Relaxed crystal structures

Sc2Ge (I4/mmm), relaxed in r2SCAN:
{"group": "I4/mmm", "cell": {"a": 4.516, "c": 13.423}, "sites": [["Sc", "4c", 0, 0.5, 0], ["Sc", "4d", 0, 0.5, 0.25], ["Ge", "4e", 0, 0, 0.1316]]}

Sc2Ge (P-62m), relaxed in r2SCAN:
{"group": "P-62m", "cell": {"a": 7.347, "c": 3.998}, "sites": [["Sc", "3f", 0.2551, 0, 0], ["Sc", "3g", 0.5899, 0, 0.5], ["Ge", "1b", 0, 0, 0.5], ["Ge", "2c", "1/3", "2/3", 0]]}

Sc2Ge (Pnma), relaxed in r2SCAN:
{"group": "Pnma", "cell": {"a": 7.188, "b": 4.11, "c": 8.475}, "sites": [["Sc", "4c", 0.0353, 0.25, 0.6681], ["Sc", "4c", 0.1392, 0.25, 0.0619], ["Ge", "4c", 0.2478, 0.25, 0.3696]]}

Sc2Ge (Cmcm), relaxed in r2SCAN:
{"group": "Cmcm", "cell": {"a": 42.438, "b": 7.929, "c": 5.924}, "sites": [["Sc", "4c", 0, 0.1998, 0.25], ["Sc", "4c", 0, 0.5771, 0.25], ["Sc", "8g", 0.0463, 0.8701, 0.25], ["Sc", "8g", 0.1294, 0.3754, 0.25], ["Sc", "8g", 0.1693, 0.7412, 0.25], ["Sc", "8g", 0.2079, 0.3789, 0.25], ["Sc", "8e", 0.5637, 0, 0], ["Sc", "8e", 0.1141, 0, 0], ["Sc", "8e", 0.2229, 0, 0], ["Ge", "8g", 0.0682, 0.1907, 0.25], ["Ge", "8g", 0.1064, 0.6978, 0.25], ["Ge", "8g", 0.169, 0.1059, 0.25], ["Ge", "8g", 0.2328, 0.6963, 0.25]]}

Sc2Ge (Pmma), relaxed in r2SCAN:
{"group": "Pmma", "cell": {"a": 5.883, "b": 34.658, "c": 7.955}, "sites": [["Sc", "2e", 0.25, 0, 0.2415], ["Sc", "2f", 0.25, 0.5, 0.1938], ["Sc", "4k", 0.25, 0.0478, 0.8795], ["Sc", "4k", 0.25, 0.1504, 0.3794], ["Sc", "4k", 0.25, 0.1982, 0.7414], ["Sc", "4k", 0.25, 0.2462, 0.3795], ["Sc", "4k", 0.25, 0.3482, 0.881], ["Sc", "4k", 0.25, 0.3989, 0.2394], ["Sc", "4k", 0.25, 0.448, 0.8765], ["Sc", "4h", 0, 0.0661, 0.5], ["Sc", "4g", 0, 0.1322, 0], ["Sc", "4g", 0, 0.2646, 0], ["Sc", "4h", 0, 0.3303, 0.5], ["Sc", "4h", 0, 0.4567, 0.5], ["Ge", "2e", 0.25, 0, 0.6075], ["Ge", "4k", 0.25, 0.0779, 0.1964], ["Ge", "4k", 0.25, 0.1204, 0.6964], ["Ge", "4k", 0.25, 0.1984, 0.1074], ["Ge", "4k", 0.25, 0.2759, 0.6968], ["Ge", "4k", 0.25, 0.3193, 0.1966], ["Ge", "4k", 0.25, 0.3942, 0.6124]]}

Sc2Ge (P4/nmm), relaxed in r2SCAN:
{"group": "P4/nmm", "origin": 1, "cell": {"a": 4.074, "c": 7.458}, "sites": [["Sc", "2a", 0, 0, 0], ["Sc", "2c", 0, 0.5, 0.352], ["Ge", "2c", 0, 0.5, 0.7267]]}

Sc2Ge (P-62m), no spin, relaxed in r2SCAN:
{"group": "P-62m", "cell": {"a": 7.39, "c": 3.928}, "sites": [["Sc", "3f", 0.2638, 0, 0], ["Sc", "3g", 0.6008, 0, 0.5], ["Ge", "1b", 0, 0, 0.5], ["Ge", "2c", "1/3", "2/3", 0]]}

Sc2Ge (Pmma), relaxed in r2SCAN:
{"group": "Pmma", "cell": {"a": 5.843, "b": 21.664, "c": 7.904}, "sites": [["Sc", "2e", 0.25, 0, 0.2404], ["Sc", "2f", 0.25, 0.5, 0.6682], ["Sc", "4g", 0, 0.2115, 0], ["Sc", "4g", 0, 0.4253, 0], ["Sc", "4h", 0, 0.106, 0.5], ["Sc", "4k", 0.25, 0.0768, 0.8787], ["Sc", "4k", 0.25, 0.2412, 0.3794], ["Sc", "4k", 0.25, 0.3201, 0.7467], ["Sc", "4k", 0.25, 0.3897, 0.3871], ["Ge", "2e", 0.25, 0, 0.6067], ["Ge", "2f", 0.25, 0.5, 0.2359], ["Ge", "4k", 0.25, 0.1246, 0.1964], ["Ge", "4k", 0.25, 0.1942, 0.696], ["Ge", "4k", 0.25, 0.3171, 0.1067]]}
